Relaxed structures: Pmn21 Cu3AsS4(010) on Cmcm CaPtO3(010)

1 cell of Cu3AsS4(010) on 2 of CaPtO3(010), with [001] along [100]; the film is strained by +2.9% and +0.3% in the plane and −1.1% along its normal. The learned potential PET-MAD placed the film on the substrate, for up to three pairs of terminations. DFT then relaxed up to 6 Å on each side of the interface, with the rest of the substrate held and the rest of the film rigid, and the same atoms of each slab alone.

The interface (8 As, 20 Ca, 24 Cu, 60 O, 20 Pt and 32 S atoms), relaxed in r2SCAN+rVV10:
164
Lattice="6.284 0 0 0 7.3569 0 0 0 64" pbc="T T F"
Ca 1.565 1.84 7.277
Ca 4.707 1.84 7.277
O 1.573 3.954 8.107
O 4.715 3.954 8.107
O 1.572 7.08 8.108
O 4.714 7.08 8.108
O 3.137 1.839 8.666
O 6.279 1.839 8.666
Pt 0.003 3.727 9.385
Pt 3.145 3.727 9.385
Pt 0.001 7.309 9.385
Pt 3.143 7.309 9.385
O 0 5.518 10.193
O 3.142 5.518 10.193
O 1.572 0.293 10.67
O 4.714 0.293 10.67
O 1.573 3.386 10.668
O 4.715 3.386 10.668
Ca 0 1.838 11.829
Ca 3.142 1.838 11.829
Ca 1.572 5.518 11.869
Ca 4.714 5.518 11.869
O 0 4.026 13.045
O 3.142 4.026 13.045
O 0 7.009 13.045
O 3.142 7.009 13.045
O 1.571 1.839 13.498
O 4.713 1.839 13.498
Pt 1.571 0 14.316
Pt 4.713 0 14.316
Pt 1.571 3.679 14.316
Pt 4.713 3.679 14.316
O 1.571 5.518 15.133
O 4.713 5.518 15.133
O 0 0.347 15.586
O 3.142 0.347 15.586
O 0 3.331 15.586
O 3.142 3.331 15.586
Ca 1.571 1.839 16.766
Ca 4.713 1.839 16.766
Ca 0 5.518 16.79
Ca 3.142 5.518 16.79
O 1.571 4.026 17.969
O 4.713 4.026 17.969
O 1.571 7.009 17.969
O 4.713 7.009 17.969
O 0 1.839 18.422
O 3.142 1.839 18.422
Pt 0 0 19.24
Pt 3.142 0 19.24
Pt 0 3.679 19.24
Pt 3.142 3.679 19.24
O 0 5.518 20.058
O 3.142 5.518 20.058
O 1.571 0.347 20.511
O 4.713 0.347 20.511
O 1.571 3.331 20.511
O 4.713 3.331 20.511
Ca 0 1.839 21.691
Ca 3.142 1.839 21.691
Ca 1.571 5.518 21.714
Ca 4.713 5.518 21.714
O 0 4.026 22.894
O 3.142 4.026 22.894
O 0 7.009 22.894
O 3.142 7.009 22.894
O 1.571 1.839 23.347
O 4.713 1.839 23.347
Pt 1.571 0 24.165
Pt 4.713 0 24.165
Pt 1.571 3.679 24.165
Pt 4.713 3.679 24.165
O 1.571 5.518 24.982
O 4.713 5.518 24.982
O 0 0.347 25.435
O 3.142 0.347 25.435
O 0 3.331 25.435
O 3.142 3.331 25.435
Ca 1.571 1.839 26.606
Ca 4.712 1.839 26.606
Ca 0 5.518 26.642
Ca 3.142 5.518 26.643
O 1.573 3.999 27.797
O 4.711 4.002 27.8
O 1.573 7.037 27.797
O 4.711 7.033 27.799
O 3.142 1.839 28.272
O 6.282 1.839 28.268
Pt 0.001 0.03 29.07
Pt 3.141 0.032 29.07
Pt 0.002 3.648 29.069
Pt 3.141 3.647 29.07
O 0.011 5.517 29.826
O 3.138 5.518 29.811
O 1.568 0.292 30.292
O 4.716 0.286 30.298
O 1.567 3.388 30.292
O 4.716 3.391 30.298
Ca 1.585 5.52 31.335
Ca 4.712 5.516 31.299
S 2.981 0.012 33.594
S 2.988 3.742 33.595
S 0.008 5.539 33.599
Cu 5.126 0.009 33.944
Cu 5.131 3.71 33.955
As 2.078 1.875 34.537
S 6.064 1.859 34.617
Cu 2.052 5.554 34.677
As 4.955 5.581 36.581
S 2.714 1.893 36.683
Cu 5.01 1.9 36.705
S 2.649 5.572 36.863
Cu 1.728 0.089 37.725
Cu 1.727 3.7 37.724
S 5.725 0.011 37.813
S 5.723 3.787 37.809
Cu 4.871 0.047 39.91
S 2.579 0.059 39.859
S 2.582 3.731 39.857
Cu 4.866 3.743 39.912
As 1.784 1.895 40.907
S 5.796 1.895 40.871
Cu 1.759 5.572 40.983
S 5.74 5.573 40.976
S 2.597 1.896 42.988
Cu 4.901 1.894 42.978
S 2.654 5.574 43.09
As 4.927 5.574 43.057
Cu 1.727 0.06 44.052
S 5.723 0.053 44.106
Cu 1.727 3.731 44.051
S 5.721 3.737 44.104
Cu 4.871 0.047 46.225
S 2.579 0.059 46.173
S 2.582 3.731 46.172
Cu 4.866 3.743 46.226
As 1.784 1.895 47.222
S 5.796 1.895 47.185
Cu 1.759 5.572 47.298
S 5.74 5.573 47.291
S 2.597 1.896 49.303
Cu 4.901 1.894 49.293
S 2.654 5.574 49.404
As 4.927 5.574 49.371
Cu 1.727 0.06 50.367
S 5.723 0.053 50.42
Cu 1.727 3.731 50.365
S 5.721 3.737 50.419
S 2.572 0.033 52.487
Cu 4.859 0.037 52.532
S 2.575 3.755 52.487
Cu 4.859 3.759 52.535
S 5.77 1.894 53.449
As 1.762 1.894 53.47
S 5.71 5.577 53.607
Cu 1.74 5.573 53.7
S 2.616 1.893 55.553
Cu 4.941 1.893 55.587
As 4.911 5.572 55.719
S 2.624 5.572 55.86
Cu 1.458 0.074 56.089
Cu 1.457 3.71 56.089
S 5.656 0.032 56.754
S 5.655 3.755 56.754

The strained slab of Pmn21 Cu3AsS4(010) alone (8 As, 24 Cu and 32 S atoms), relaxed in r2SCAN+rVV10:
64
Lattice="6.284 0 0 0 7.3569 0 0 0 38.4" pbc="T T F"
S 2.512 0.087 7.593
S 2.512 3.744 7.593
Cu 4.605 0.073 8.234
Cu 4.605 3.755 8.235
S 5.779 1.914 8.486
As 1.785 1.916 8.628
Cu 1.77 5.594 8.74
S 5.754 5.593 8.752
Cu 4.87 1.916 10.622
S 2.565 1.916 10.744
As 4.888 5.594 10.843
S 2.611 5.595 10.882
Cu 1.686 0.093 11.798
S 5.691 0.105 11.841
Cu 1.685 3.74 11.798
S 5.691 3.728 11.842
S 2.562 0.079 13.921
S 2.565 3.752 13.919
Cu 4.854 0.068 13.972
Cu 4.849 3.764 13.974
S 5.779 1.916 14.933
As 1.768 1.916 14.969
Cu 1.743 5.593 15.045
S 5.723 5.594 15.038
Cu 4.885 1.915 17.04
S 2.58 1.917 17.05
As 4.91 5.595 17.119
S 2.638 5.595 17.152
Cu 1.71 0.081 18.114
Cu 1.71 3.752 18.113
S 5.707 0.073 18.168
S 5.705 3.758 18.166
S 2.562 0.079 20.236
S 2.565 3.752 20.234
Cu 4.854 0.068 20.287
Cu 4.849 3.764 20.288
S 5.779 1.916 21.247
As 1.768 1.916 21.284
Cu 1.743 5.593 21.36
S 5.723 5.594 21.353
S 2.58 1.917 23.365
Cu 4.885 1.915 23.355
As 4.91 5.595 23.433
S 2.638 5.595 23.466
Cu 1.71 0.081 24.429
Cu 1.71 3.752 24.428
S 5.707 0.073 24.483
S 5.705 3.758 24.481
S 2.556 0.053 26.549
S 2.559 3.776 26.549
Cu 4.842 0.058 26.594
Cu 4.842 3.78 26.597
As 1.746 1.914 27.532
S 5.753 1.915 27.512
S 5.694 5.598 27.669
Cu 1.724 5.593 27.762
S 2.6 1.913 29.615
Cu 4.924 1.914 29.65
As 4.894 5.593 29.782
S 2.607 5.592 29.922
Cu 1.442 0.095 30.151
Cu 1.44 3.731 30.151
S 5.64 0.052 30.816
S 5.638 3.776 30.817

The interface (8 As, 20 Ca, 24 Cu, 60 O, 20 Pt and 32 S atoms), relaxed in r2SCAN+rVV10:
164
Lattice="6.284 0 0 0 7.3569 0 0 0 64" pbc="T T F"
Ca 0.004 5.521 7.384
Ca 3.146 5.521 7.384
O 1.571 4.031 8.011
O 4.713 4.031 8.011
O 1.572 7.006 8.008
O 4.714 7.006 8.008
O 3.133 1.842 8.44
O 6.275 1.842 8.44
Pt 0.001 0.095 9.278
Pt 3.143 0.095 9.278
Pt 0.001 3.587 9.28
Pt 3.143 3.587 9.28
O 0.001 5.519 10.03
O 3.143 5.519 10.03
O 1.571 0.392 10.531
O 4.713 0.392 10.531
O 1.571 3.287 10.531
O 4.713 3.287 10.531
Ca 1.573 5.517 11.698
Ca 4.715 5.517 11.698
Ca 0 1.839 11.773
Ca 3.142 1.839 11.773
O 0 4.026 12.925
O 3.142 4.026 12.925
O 0 7.009 12.925
O 3.142 7.009 12.925
O 1.571 1.839 13.379
O 4.713 1.839 13.379
Pt 1.571 0 14.196
Pt 4.713 0 14.196
Pt 1.571 3.679 14.196
Pt 4.713 3.679 14.196
O 1.571 5.518 15.014
O 4.713 5.518 15.014
O 0 0.347 15.467
O 3.142 0.347 15.467
O 0 3.331 15.467
O 3.142 3.331 15.467
Ca 1.571 1.839 16.647
Ca 4.713 1.839 16.647
Ca 0 5.518 16.67
Ca 3.142 5.518 16.67
O 1.571 4.026 17.85
O 4.713 4.026 17.85
O 1.571 7.009 17.85
O 4.713 7.009 17.85
O 0 1.839 18.303
O 3.142 1.839 18.303
Pt 0 0 19.121
Pt 3.142 0 19.121
Pt 0 3.679 19.121
Pt 3.142 3.679 19.121
O 0 5.518 19.939
O 3.142 5.518 19.939
O 1.571 0.347 20.392
O 4.713 0.347 20.392
O 1.571 3.331 20.392
O 4.713 3.331 20.392
Ca 0 1.839 21.571
Ca 3.142 1.839 21.571
Ca 1.571 5.518 21.595
Ca 4.713 5.518 21.595
O 0 4.026 22.774
O 3.142 4.026 22.774
O 0 7.009 22.774
O 3.142 7.009 22.774
O 1.571 1.839 23.227
O 4.713 1.839 23.227
Pt 1.571 0 24.045
Pt 4.713 0 24.045
Pt 1.571 3.679 24.045
Pt 4.713 3.679 24.045
O 1.571 5.518 24.863
O 4.713 5.518 24.863
O 0 0.347 25.316
O 3.142 0.347 25.316
O 0 3.331 25.316
O 3.142 3.331 25.316
Ca 1.571 1.839 26.535
Ca 4.713 1.841 26.533
Ca 0 5.519 26.501
Ca 3.142 5.519 26.497
O 1.571 4.061 27.686
O 4.714 4.063 27.686
O 1.57 6.977 27.686
O 4.714 6.976 27.686
O 3.144 1.842 28.188
O 6.282 1.842 28.188
Pt 0.001 3.74 28.958
Pt 3.142 3.747 28.953
Pt 0 7.3 28.958
Pt 3.142 7.294 28.953
O 0 5.52 29.765
O 3.141 5.521 29.768
O 1.569 0.383 30.191
O 4.715 0.373 30.188
O 1.569 3.306 30.188
O 4.715 3.31 30.194
Ca 3.143 1.844 31.049
Ca 6.258 1.841 31.155
S 4.559 1.686 33.403
S 1.234 3.502 33.547
S 1.208 7.177 33.5
Cu 3.372 7.228 33.786
Cu 3.393 3.492 33.876
As 0.326 5.359 34.492
S 4.306 5.377 34.504
Cu 0.283 1.654 34.555
As 3.212 1.681 36.465
S 0.969 5.358 36.63
Cu 3.272 5.359 36.6
S 0.9 1.675 36.744
Cu 6.263 3.536 37.63
Cu 6.26 7.176 37.633
S 3.974 3.465 37.706
S 3.974 7.252 37.708
S 0.834 3.521 39.76
Cu 3.126 3.509 39.812
S 0.838 7.193 39.758
Cu 3.122 7.205 39.813
As 0.04 5.357 40.809
S 4.051 5.357 40.772
Cu 0.015 1.678 40.885
S 3.996 1.678 40.878
S 0.853 5.358 42.889
Cu 3.157 5.357 42.88
S 0.91 1.679 42.991
As 3.183 1.679 42.958
S 3.979 3.515 44.007
Cu 6.266 3.522 43.954
S 3.977 7.199 44.006
Cu 6.266 7.193 43.953
S 0.834 3.521 46.075
Cu 3.126 3.509 46.127
S 0.838 7.193 46.073
Cu 3.122 7.205 46.128
As 0.04 5.357 47.123
S 4.051 5.357 47.087
Cu 0.015 1.678 47.199
S 3.996 1.678 47.192
S 0.853 5.358 49.204
Cu 3.157 5.357 49.194
S 0.91 1.679 49.306
As 3.183 1.679 49.273
S 3.979 3.515 50.322
Cu 6.266 3.522 50.269
S 3.977 7.199 50.32
Cu 6.266 7.193 50.267
S 0.828 3.495 52.389
Cu 3.114 3.499 52.433
S 0.831 7.217 52.389
Cu 3.114 7.221 52.436
As 0.018 5.356 53.372
S 4.025 5.357 53.351
S 3.966 1.682 53.509
Cu 6.28 1.678 53.601
S 0.872 5.355 55.455
Cu 3.196 5.355 55.489
As 3.167 1.678 55.621
S 0.879 1.677 55.762
Cu 5.998 3.536 55.991
Cu 5.997 7.172 55.99
S 3.912 3.494 56.656
S 3.911 7.218 56.656

The interface (8 As, 20 Ca, 24 Cu, 60 O, 20 Pt and 32 S atoms), relaxed in r2SCAN+rVV10:
164
Lattice="6.284 0 0 0 7.3569 0 0 0 64.8" pbc="T T F"
O 0.002 3.959 6.865
O 3.143 3.959 6.865
Pt 1.571 3.803 8.015
Pt 4.713 3.803 8.015
O 1.573 5.507 8.968
O 4.715 5.507 8.968
O 0.001 3.208 9.291
O 3.143 3.208 9.291
Ca 1.569 2.01 10.531
Ca 4.711 2.01 10.531
Ca 0.002 5.407 10.499
Ca 3.144 5.407 10.499
O 1.572 7.066 11.611
O 4.714 7.066 11.611
O 1.573 4.036 11.723
O 4.715 4.036 11.723
O 3.139 1.845 12.13
O 6.281 1.845 12.13
Pt 0 0.005 12.925
Pt 3.142 0.005 12.925
Pt 0.001 3.682 12.971
Pt 3.143 3.682 12.971
O 0 5.518 13.758
O 3.142 5.518 13.758
O 1.571 0.347 14.211
O 4.713 0.347 14.211
O 1.571 3.331 14.211
O 4.713 3.331 14.211
Ca 0 1.839 15.391
Ca 3.142 1.839 15.391
Ca 1.571 5.518 15.415
Ca 4.713 5.518 15.415
O 0 4.026 16.594
O 3.142 4.026 16.594
O 0 7.009 16.594
O 3.142 7.009 16.594
O 1.571 1.839 17.047
O 4.713 1.839 17.047
Pt 1.571 0 17.865
Pt 4.713 0 17.865
Pt 1.571 3.679 17.865
Pt 4.713 3.679 17.865
O 1.571 5.518 18.683
O 4.713 5.518 18.683
O 0 0.347 19.136
O 3.142 0.347 19.136
O 0 3.331 19.136
O 3.142 3.331 19.136
Ca 1.571 1.839 20.316
Ca 4.713 1.839 20.316
Ca 0 5.518 20.339
Ca 3.142 5.518 20.339
O 1.571 4.026 21.519
O 4.713 4.026 21.519
O 1.571 7.009 21.519
O 4.713 7.009 21.519
O 0 1.839 21.972
O 3.142 1.839 21.972
Pt 0 0 22.789
Pt 3.142 0 22.789
Pt 0 3.679 22.789
Pt 3.142 3.679 22.789
O 0 5.518 23.607
O 3.142 5.518 23.607
O 1.571 0.347 24.06
O 4.713 0.347 24.06
O 1.571 3.331 24.06
O 4.713 3.331 24.06
Ca 0 1.839 25.24
Ca 3.142 1.839 25.24
Ca 1.571 5.518 25.263
Ca 4.713 5.518 25.263
O 0 4.026 26.443
O 3.142 4.026 26.443
O 0 7.009 26.443
O 3.142 7.009 26.443
O 1.571 1.839 26.896
O 4.713 1.839 26.896
Pt 1.571 3.694 27.727
Pt 4.713 3.693 27.727
Pt 1.571 7.348 27.689
Pt 4.712 7.348 27.69
O 1.571 5.524 28.546
O 4.712 5.522 28.545
O 0.001 0.332 28.938
O 3.14 0.331 28.932
O 3.142 3.386 29.022
O 6.283 3.389 29.025
Ca 4.707 1.746 30.114
Ca 1.565 1.766 30.098
Ca 3.144 5.677 30.201
Ca 6.282 5.678 30.195
O 4.704 6.809 31.446
O 3.125 1.812 31.526
O 1.587 6.771 31.491
O 0 1.924 31.585
Pt 0.02 0.243 32.592
Pt 3.147 0.22 32.673
O 1.536 0.91 33.646
O 4.781 0.989 33.608
S 3.141 3.007 34.619
S 3.358 6.475 34.819
Cu 5.266 2.525 34.88
Cu 5.548 6.379 35.287
S 0.085 4.401 35.566
Cu 2.443 1.085 35.738
As 2.393 4.65 35.778
S 0.17 0.939 36.031
Cu 5.536 4.676 37.727
S 3.242 1.018 37.916
S 3.213 4.698 37.873
As 5.524 1.002 38.035
Cu 2.347 2.842 38.926
Cu 2.337 6.546 38.928
S 0.056 2.886 38.979
S 0.049 6.466 38.983
S 3.201 6.523 41.048
Cu 5.489 2.839 41.102
S 3.197 2.85 41.05
Cu 5.485 6.534 41.103
S 0.13 4.687 42.062
As 2.403 4.687 42.098
S 0.075 1.008 42.167
Cu 2.378 1.007 42.174
As 5.545 1.009 44.248
S 3.216 4.687 44.179
Cu 5.52 4.686 44.169
S 3.273 1.009 44.281
Cu 2.345 2.852 45.244
Cu 2.345 6.523 45.242
S 0.058 2.844 45.297
S 0.056 6.529 45.295
Cu 5.489 2.839 47.416
S 3.197 2.85 47.365
S 3.201 6.523 47.363
Cu 5.485 6.534 47.418
S 0.13 4.687 48.377
As 2.403 4.687 48.413
S 0.075 1.008 48.482
Cu 2.378 1.007 48.489
S 3.216 4.687 50.494
Cu 5.52 4.686 50.484
S 3.273 1.009 50.596
As 5.545 1.009 50.563
S 0.058 2.844 51.612
Cu 2.345 2.852 51.558
S 0.056 6.529 51.61
Cu 2.345 6.523 51.557
S 3.191 2.824 53.678
Cu 5.477 2.829 53.723
S 3.194 6.546 53.678
Cu 5.477 6.551 53.726
S 0.104 4.686 54.641
As 2.381 4.685 54.661
S 0.045 1.012 54.798
Cu 2.359 1.007 54.891
S 3.235 4.684 56.745
Cu 5.559 4.685 56.779
As 5.529 1.007 56.911
S 3.242 1.006 57.052
Cu 2.077 2.866 57.28
Cu 2.076 6.502 57.28
S 6.275 2.823 57.945
S 6.274 6.547 57.946
